Relaxed structures from a DFT study of the reaction O-SiCl3* + H → O-SiCl2* + HCl (ligand's removal by a hydrogen atom; following O-H* + SiCl4 → O-SiCl3* + HCl; the grafted Si is bonded to one O of the surface) on α-cristobalite SiO2(101) with 4.9 single silanols per nm²

They can include metastable forms and reference structures, such as a clean host or a free molecule. Learned potentials proposed many of the starting structures, and made any amorphous part.

A slab (Cl2H15O64Si33, net moment 1 μB), relaxed in r2SCAN+rVV10 with the first 40 atoms held:
114
Lattice="12.8567 0 0 -2.0524 12.6918 0 0 0 25" pbc="T T F"
H 7.08 2.814 6
H 3.353 5.987 6
H -0.375 9.16 6
H 8.755 12.333 6
H 1.73 0.184 6.474
H 10.859 3.357 6.474
H 7.132 6.53 6.474
H 3.405 9.703 6.474
O 5.86 1.102 7.332
O 2.133 4.275 7.332
O 11.262 7.448 7.332
O 7.535 10.621 7.332
Si 6.589 2.542 7.355
Si 2.862 5.715 7.355
Si -0.866 8.888 7.355
Si 8.264 12.061 7.355
Si 2.254 0.294 7.843
O 9.266 0.518 7.774
Si 11.383 3.467 7.843
O 5.539 3.691 7.774
Si 7.656 6.64 7.843
O 1.812 6.864 7.774
Si 3.929 9.813 7.843
O 10.942 10.037 7.774
O 0 2.816 7.898
O 9.129 5.989 7.898
O 5.402 9.162 7.898
O 1.675 12.335 7.898
Si 5.232 0.017 8.345
O 2.383 1.84 8.29
Si 1.505 3.19 8.345
O 11.512 5.013 8.29
Si 10.634 6.363 8.345
O 7.785 8.186 8.29
Si 6.907 9.536 8.345
O 4.058 11.358 8.29
O 7.806 2.577 8.414
O 4.078 5.75 8.414
O 0.351 8.923 8.414
O 9.48 12.096 8.414
Si 1.645 8.063 8.848
Si 10.778 11.239 8.849
Si 9.108 1.72 8.854
O 10.409 2.676 8.863
Si 5.377 4.893 8.855
O 6.68 5.848 8.865
O 2.952 9.016 8.867
O -0.772 12.19 8.865
O 5.248 0.634 9.84
O 1.541 3.841 9.816
O 10.665 7.013 9.819
O 6.94 10.143 9.84
O 1.404 7.477 10.333
O 10.564 10.667 10.341
O 8.934 1.156 10.357
O 5.187 4.337 10.361
O 0.141 2.12 11.211
O 9.23 5.327 11.216
Si 4.628 0.382 11.308
Si 0.885 3.557 11.256
Si 10.008 6.748 11.263
O 5.474 8.515 11.295
Si 6.305 9.908 11.302
O 1.802 11.647 11.292
O -0.165 4.73 11.606
O 8.985 7.941 11.619
O 5.31 11.136 11.63
O 3.601 1.572 11.677
Si 9.435 1.365 11.885
Si 5.679 4.521 11.894
Si 1.922 7.625 11.855
Si 11.078 10.85 11.864
O 3.399 6.993 11.991
O -0.308 10.2 12.023
O 10.91 0.753 12.111
O 7.158 3.919 12.103
O 9.545 2.93 12.273
O 5.773 6.078 12.328
O 2.056 9.183 12.278
Si 1.224 10.563 12.34
O -1.627 12.407 12.267
O 5.801 0.401 12.42
Si 12.461 1.102 12.361
O 2.054 3.593 12.37
Si 8.701 4.302 12.361
O 11.178 6.749 12.379
Si 4.907 7.44 12.359
O 7.462 9.899 12.428
O 8.393 0.587 12.84
Si 3.363 2.738 12.78
O 4.651 3.714 12.847
Si -0.384 5.857 12.75
O 0.908 6.831 12.832
Si 8.799 9.052 12.791
O 10.046 10.083 12.832
Si 5.089 12.258 12.778
O -0.172 1.809 13.813
O 8.883 5.014 13.817
O 5.015 8.179 13.809
O 1.402 11.205 13.827
H 0.726 1.762 14.171
O 2.959 2.122 14.225
H 9.778 5.005 14.182
O -0.741 5.14 14.166
O 8.649 8.344 14.234
O 4.828 11.552 14.217
H -0.417 4.242 14.3
H 8.575 7.384 14.251
H 5.238 10.693 14.366
H 4.967 7.639 14.6
H 3.531 1.493 14.683
Si 2.027 10.826 15.276
Cl 0.711 9.593 16.262
Cl 2.177 12.607 16.316

A slab (Cl2H15O64Si33, net moment 1 μB), relaxed in r2SCAN+rVV10 with the first 40 atoms held:
114
Lattice="12.8567 0 0 -2.0524 12.6918 0 0 0 25" pbc="T T F"
H 7.08 2.814 6
H 3.353 5.987 6
H -0.375 9.16 6
H 8.755 12.333 6
H 1.73 0.184 6.474
H 10.859 3.357 6.474
H 7.132 6.53 6.474
H 3.405 9.703 6.474
O 5.86 1.102 7.332
O 2.133 4.275 7.332
O 11.262 7.448 7.332
O 7.535 10.621 7.332
Si 6.589 2.542 7.355
Si 2.862 5.715 7.355
Si -0.866 8.888 7.355
Si 8.264 12.061 7.355
Si 2.254 0.294 7.843
O 9.266 0.518 7.774
Si 11.383 3.467 7.843
O 5.539 3.691 7.774
Si 7.656 6.64 7.843
O 1.812 6.864 7.774
Si 3.929 9.813 7.843
O 10.942 10.037 7.774
O 0 2.816 7.898
O 9.129 5.989 7.898
O 5.402 9.162 7.898
O 1.675 12.335 7.898
Si 5.232 0.017 8.345
O 2.383 1.84 8.29
Si 1.505 3.19 8.345
O 11.512 5.013 8.29
Si 10.634 6.363 8.345
O 7.785 8.186 8.29
Si 6.907 9.536 8.345
O 4.058 11.358 8.29
O 7.806 2.577 8.414
O 4.078 5.75 8.414
O 0.351 8.923 8.414
O 9.48 12.096 8.414
Si 9.107 1.719 8.854
O 10.408 2.676 8.863
Si 5.378 4.893 8.854
O 6.68 5.848 8.863
Si 1.65 8.065 8.852
O 2.951 9.022 8.865
Si 10.776 11.238 8.85
O -0.773 12.189 8.866
O 5.237 0.636 9.84
O 1.524 3.836 9.82
O 10.661 7.01 9.821
O 6.937 10.18 9.82
O 1.46 7.486 10.349
O 10.549 10.663 10.342
O 8.93 1.148 10.354
O 5.194 4.328 10.357
O 0.106 2.147 11.242
O 9.212 5.338 11.227
O 5.459 8.525 11.221
Si 4.596 0.419 11.305
Si 0.861 3.58 11.262
Si 9.989 6.758 11.26
Si 6.257 9.936 11.257
O 1.726 11.708 11.302
O -0.174 4.773 11.6
O 8.965 7.959 11.595
O 5.248 11.15 11.587
O 3.6 1.64 11.656
Si 9.408 1.36 11.889
Si 5.678 4.548 11.889
Si 1.932 7.68 11.886
Si 11.04 10.85 11.872
O 10.882 0.753 12.136
O 7.147 3.934 12.135
O 3.411 7.092 12.132
O -0.348 10.205 12.052
O 9.522 2.926 12.264
O 5.798 6.117 12.259
O 2.033 9.249 12.274
O -1.666 12.408 12.266
O 5.764 0.414 12.422
Si 12.433 1.111 12.381
O 2.028 3.629 12.377
Si 8.695 4.306 12.373
O 11.15 6.778 12.387
Si 4.954 7.488 12.367
O 7.411 9.941 12.39
Si 1.178 10.611 12.352
Si -0.395 5.901 12.745
Si 8.729 9.074 12.748
O 8.354 0.579 12.83
Si 3.351 2.789 12.775
O 4.628 3.778 12.849
O 0.886 6.886 12.83
O 10.001 10.07 12.835
Si 5.047 12.253 12.761
O -0.187 1.791 13.842
O 8.922 5.003 13.83
O 5.17 8.191 13.822
O 1.352 11.252 13.839
H 0.717 1.756 14.183
O 2.954 2.151 14.212
H 9.822 4.947 14.18
O -0.755 5.19 14.164
H 6.067 8.137 14.182
O 8.375 8.346 14.16
H 5.038 10.575 14.242
O 4.809 11.51 14.184
H 8.747 7.472 14.318
H -0.348 4.339 14.358
H 3.548 1.551 14.679
Si 1.939 10.886 15.307
Cl 0.521 9.815 16.333
Cl 2.247 12.68 16.285

A slab (Cl2H15O64Si33, net moment 1 μB), relaxed in r2SCAN+rVV10 with the first 40 atoms held:
114
Lattice="12.8567 0 0 -2.0524 12.6918 0 0 0 25" pbc="T T F"
H 7.08 2.814 6
H 3.353 5.987 6
H -0.375 9.16 6
H 8.755 12.333 6
H 1.73 0.184 6.474
H 10.859 3.357 6.474
H 7.132 6.53 6.474
H 3.405 9.703 6.474
O 5.86 1.102 7.332
O 2.133 4.275 7.332
O 11.262 7.448 7.332
O 7.535 10.621 7.332
Si 6.589 2.542 7.355
Si 2.862 5.715 7.355
Si -0.866 8.888 7.355
Si 8.264 12.061 7.355
Si 2.254 0.294 7.843
O 9.266 0.518 7.774
Si 11.383 3.467 7.843
O 5.539 3.691 7.774
Si 7.656 6.64 7.843
O 1.812 6.864 7.774
Si 3.929 9.813 7.843
O 10.942 10.037 7.774
O 0 2.816 7.898
O 9.129 5.989 7.898
O 5.402 9.162 7.898
O 1.675 12.335 7.898
Si 5.232 0.017 8.345
O 2.383 1.84 8.29
Si 1.505 3.19 8.345
O 11.512 5.013 8.29
Si 10.634 6.363 8.345
O 7.785 8.186 8.29
Si 6.907 9.536 8.345
O 4.058 11.358 8.29
O 7.806 2.577 8.414
O 4.078 5.75 8.414
O 0.351 8.923 8.414
O 9.48 12.096 8.414
Si 10.775 11.238 8.849
Si 9.108 1.72 8.854
O 10.408 2.677 8.863
Si 5.378 4.893 8.854
O 6.68 5.848 8.863
Si 1.65 8.064 8.853
O 2.951 9.023 8.865
O -0.773 12.187 8.867
O 5.239 0.628 9.843
O 1.527 3.834 9.821
O 10.67 7.012 9.819
O 6.931 10.183 9.82
O 10.531 10.664 10.338
O 8.935 1.153 10.355
O 5.193 4.324 10.355
O 1.465 7.485 10.351
O 0.124 2.133 11.244
O 9.222 5.331 11.214
O 5.467 8.522 11.224
Si 4.61 0.412 11.313
Si 0.871 3.571 11.265
Si 9.998 6.752 11.256
Si 6.261 9.935 11.262
O 1.73 11.706 11.317
O -0.168 4.759 11.609
O 8.969 7.948 11.591
O 5.252 11.143 11.606
O 3.615 1.635 11.662
Si 9.416 1.364 11.889
Si 5.685 4.546 11.884
Si 1.937 7.679 11.889
Si 11.034 10.838 11.863
O -0.354 10.184 12.015
O 10.89 0.753 12.133
O 7.155 3.93 12.121
O 3.416 7.091 12.135
O 9.536 2.93 12.268
O 5.805 6.113 12.251
O 2.031 9.249 12.274
Si 1.164 10.6 12.344
O -1.664 12.392 12.272
O 5.775 0.4 12.431
Si 12.442 1.1 12.381
O 2.039 3.621 12.38
Si 8.702 4.306 12.364
O 11.157 6.769 12.385
Si 4.961 7.484 12.368
O 7.426 9.935 12.384
Si -0.389 5.894 12.746
Si 8.733 9.06 12.746
O 8.361 0.593 12.831
Si 3.366 2.786 12.777
O 0.891 6.881 12.83
O 10.01 10.053 12.839
Si 5.066 12.25 12.783
O 4.641 3.777 12.85
O -0.177 1.78 13.843
O 8.919 5.018 13.816
O 5.175 8.177 13.826
O 1.278 11.241 13.839
H 0.731 1.762 14.174
O 2.973 2.151 14.219
H 9.814 4.959 14.176
O -0.747 5.19 14.17
H 6.08 8.177 14.167
O 8.385 8.323 14.155
O 4.905 11.538 14.223
H 8.702 7.42 14.273
H 4.853 10.577 14.261
H -0.351 4.332 14.358
H 3.585 1.577 14.693
Si 1.42 10.956 15.423
Cl 2.622 9.336 15.759
Cl 2.256 12.633 16.284
